Relaxed surfaces of Ba3CaGe2 (P21/m)

Miller indices refer to the conventional cell with roughly a = 8.2 Å, b = 5.3 Å, c = 9.7 Å, beta = 90.5°. A slab's termination, or an adsorbate's site, needn't be the most stable one. Unless it was free, the lattice is the bulk crystal's, which may come from another functional.

A (100) slab (12 Ba, 4 Ca and 8 Ge atoms), relaxed in r2SCAN+rVV10:
24
Lattice="5.1945 0 0 0 9.6 0 0 0 32.2086" pbc="T T F"
Ba 1.299 1.819 8.083
Ba 1.299 5.877 8.582
Ge 3.896 3.645 9.518
Ge 1.299 8.778 10.033
Ca 3.896 0.553 10.616
Ba 3.896 6.518 11.655
Ba 1.299 3.006 11.969
Ca 1.299 8.863 13.039
Ge 3.896 0.767 13.718
Ge 1.299 5.88 14.028
Ba 3.896 3.859 14.807
Ba 3.896 7.83 15.789
Ba 1.299 1.498 16.42
Ba 1.299 5.47 17.402
Ge 3.896 3.449 18.18
Ge 1.299 8.562 18.491
Ca 3.896 0.465 19.169
Ba 3.896 6.323 20.24
Ba 1.299 2.811 20.554
Ca 1.299 8.776 21.593
Ge 3.896 0.551 22.175
Ge 1.299 5.684 22.69
Ba 3.896 3.452 23.626
Ba 3.896 7.51 24.125

A (112) slab (24 Ba, 8 Ca and 16 Ge atoms), relaxed in r2SCAN+rVV10:
48
Lattice="9.9643 0 0 -4.287 12.9561 0 0 0 27.6311" pbc="T T F"
Ba 8.373 2.592 7.808
Ba 2.683 9.836 8.199
Ge 5.94 9.562 8.345
Ge 6.35 0.194 8.508
Ba -1.272 12.094 8.464
Ba 1.098 5.087 8.782
Ca 5.26 6.771 8.813
Ca -1.539 8.268 9.145
Ba 4.685 2.873 9.505
Ge 1.369 1.969 9.711
Ba 5.045 12.302 9.677
Ge 7.743 5.284 9.791
Ge 3.137 6.371 10.944
Ge -0.655 10.068 11.472
Ba 1.47 12.651 11.6
Ba 6.052 9.101 11.83
Ba 8.492 2.402 11.976
Ca 2.316 3.668 12.134
Ca 5.734 5.323 12.203
Ba -0.523 6.52 12.341
Ba 2.031 0.008 12.618
Ba 2.331 9.104 12.656
Ge 4.959 2.504 13.121
Ge 4.41 11.89 13.065
Ge 0.457 3.454 14.51
Ge 6.683 7.023 14.566
Ba 3.385 5.949 15.013
Ba -1.202 9.81 14.975
Ba 1.652 12.394 15.29
Ca 9.646 0.635 15.428
Ca 3.1 2.29 15.497
Ba 6.889 3.555 15.655
Ba 5.042 9.812 15.801
Ba -0.341 6.263 16.031
Ge 1.784 8.846 16.159
Ge -2.008 12.543 16.687
Ge 7.637 0.673 17.84
Ge 4.047 3.988 17.92
Ba 6.049 6.611 17.954
Ba 0.731 3.085 18.126
Ca 2.668 10.645 18.486
Ba 4.318 0.87 18.849
Ca 5.833 12.143 18.818
Ge -0.934 5.763 19.123
Ba 2.401 6.819 19.167
Ge 5.153 9.351 19.286
Ba -1.554 9.077 19.432
Ba 7.008 3.365 19.823

A (111) slab (18 Ba, 6 Ca and 12 Ge atoms), relaxed in r2SCAN+rVV10 with the first 14 atoms held:
36
Lattice="9.9643 0 0 2.9693 10.5036 0 0 0 27.5967" pbc="T T F"
Ca 3.306 10.41 11.598
Ca 9.889 8.794 11.949
Ba 6.127 7.603 12.235
Ba 3.332 4.95 12.516
Ge 1.288 2.362 13.328
Ge 2.523 8.014 13.34
Ba 9.556 5.472 13.578
Ba 7.926 1.425 14.018
Ge 6.23 4.534 14.269
Ge 7.964 9.386 14.257
Ba 4.186 1.947 15.081
Ba 4.36 9.797 15.362
Ca 10.562 8.606 15.647
Ca 7.181 6.991 15.999
Ca 9.959 0.108 8.039
Ba 6.019 6.405 8.198
Ba 8.518 9.329 8.339
Ge 5.231 9.446 9.366
Ge 3.999 4.351 9.535
Ba 2.26 7.253 9.626
Ba 10.73 3.482 9.883
Ge 7.812 0.472 9.994
Ge 8.884 6.417 10.178
Ba 6.974 3.639 10.773
Ba 3.967 1.196 11.143
Ba 3.55 5.701 16.453
Ba 10.508 3.258 16.824
Ge 8.598 0.48 17.419
Ge 9.67 6.425 17.603
Ba 6.752 3.415 17.713
Ba 8.227 10.148 17.971
Ge 3.519 2.546 18.061
Ge 5.256 7.954 18.231
Ba 11.934 8.071 19.258
Ba 1.499 0.492 19.399
Ca 7.523 6.789 19.558

A (210) slab (24 Ba, 8 Ca and 16 Ge atoms), relaxed in r2SCAN+rVV10:
48
Lattice="9.6 0 0 -0.2712 13.4225 0 0 0 27.687" pbc="T T F"
Ba 6.297 6.369 8.167
Ge 8.384 3.15 8.346
Ba 7.645 13.037 8.381
Ba 5.315 2.551 8.466
Ge 5.667 9.648 8.529
Ba 3.586 12.096 8.622
Ca 0.629 5.378 8.861
Ca 8.567 9.4 8.924
Ba 1.453 1.873 9.703
Ba 2.835 8.438 9.755
Ge 3.552 5.019 9.862
Ge 0.591 11.724 10.017
Ge 8.792 7.169 10.859
Ge 5.804 0.354 11.104
Ba 7.738 3.52 11.578
Ba 6.197 10.466 11.607
Ba 5.615 6.695 11.938
Ca 8.553 13.192 12.161
Ca 0.418 9.67 12.304
Ba 3.954 2.864 12.374
Ba 1.525 5.84 12.693
Ba 2.765 12.49 12.777
Ge 3.36 8.947 13.129
Ge 0.799 2.194 13.179
Ge 8.529 11.229 14.508
Ge 5.969 4.475 14.558
Ba 6.563 0.932 14.91
Ba 7.804 7.583 14.994
Ba 5.375 10.558 15.313
Ca 8.911 3.752 15.383
Ca 0.775 0.231 15.526
Ba 3.713 6.728 15.749
Ba 3.132 2.956 16.08
Ba 1.591 9.902 16.109
Ge 3.524 13.068 16.583
Ge 0.537 6.253 16.828
Ge 8.738 1.699 17.67
Ge 5.777 8.403 17.825
Ba 6.494 4.984 17.932
Ba 7.876 11.549 17.984
Ca 0.762 4.022 18.763
Ca 8.7 8.045 18.826
Ba 5.743 1.327 19.065
Ge 3.661 3.775 19.158
Ba 4.014 10.872 19.221
Ba 1.684 0.385 19.306
Ge 0.945 10.273 19.341
Ba 3.031 7.053 19.52

A (102) slab (18 Ba, 6 Ca and 12 Ge atoms), relaxed in r2SCAN+rVV10:
36
Lattice="5.1945 0 0 0 19.2603 0 0 0 28.3238" pbc="T T F"
Ba 3.896 16.369 7.964
Ba 3.896 2.7 8.466
Ca 3.896 11.285 8.747
Ba 3.896 7.266 8.889
Ge 1.299 9.762 9.631
Ge 1.299 4.588 9.871
Ge 3.896 18.907 9.984
Ge 3.896 14.001 10.134
Ca 1.299 12.647 10.84
Ba 1.299 16.638 10.785
Ba 1.299 1.339 11.377
Ba 1.299 7.389 11.94
Ba 3.896 4.359 12.101
Ba 3.896 10.395 12.544
Ca 3.896 18.522 13.091
Ba 3.896 14.543 13.326
Ge 1.299 17.24 13.985
Ge 3.896 7.155 14.151
Ge 1.299 12.106 14.173
Ge 3.896 2.021 14.339
Ba 1.299 4.717 14.998
Ca 1.299 0.739 15.233
Ba 1.299 8.865 15.78
Ba 1.299 14.901 16.223
Ba 3.896 11.871 16.384
Ba 3.896 17.922 16.947
Ba 3.896 2.623 17.539
Ca 3.896 6.614 17.484
Ge 1.299 5.259 18.19
Ge 1.299 0.353 18.339
Ge 3.896 14.673 18.453
Ge 3.896 9.499 18.692
Ba 1.299 11.995 19.435
Ca 1.299 7.975 19.577
Ba 1.299 16.56 19.858
Ba 1.299 2.892 20.359
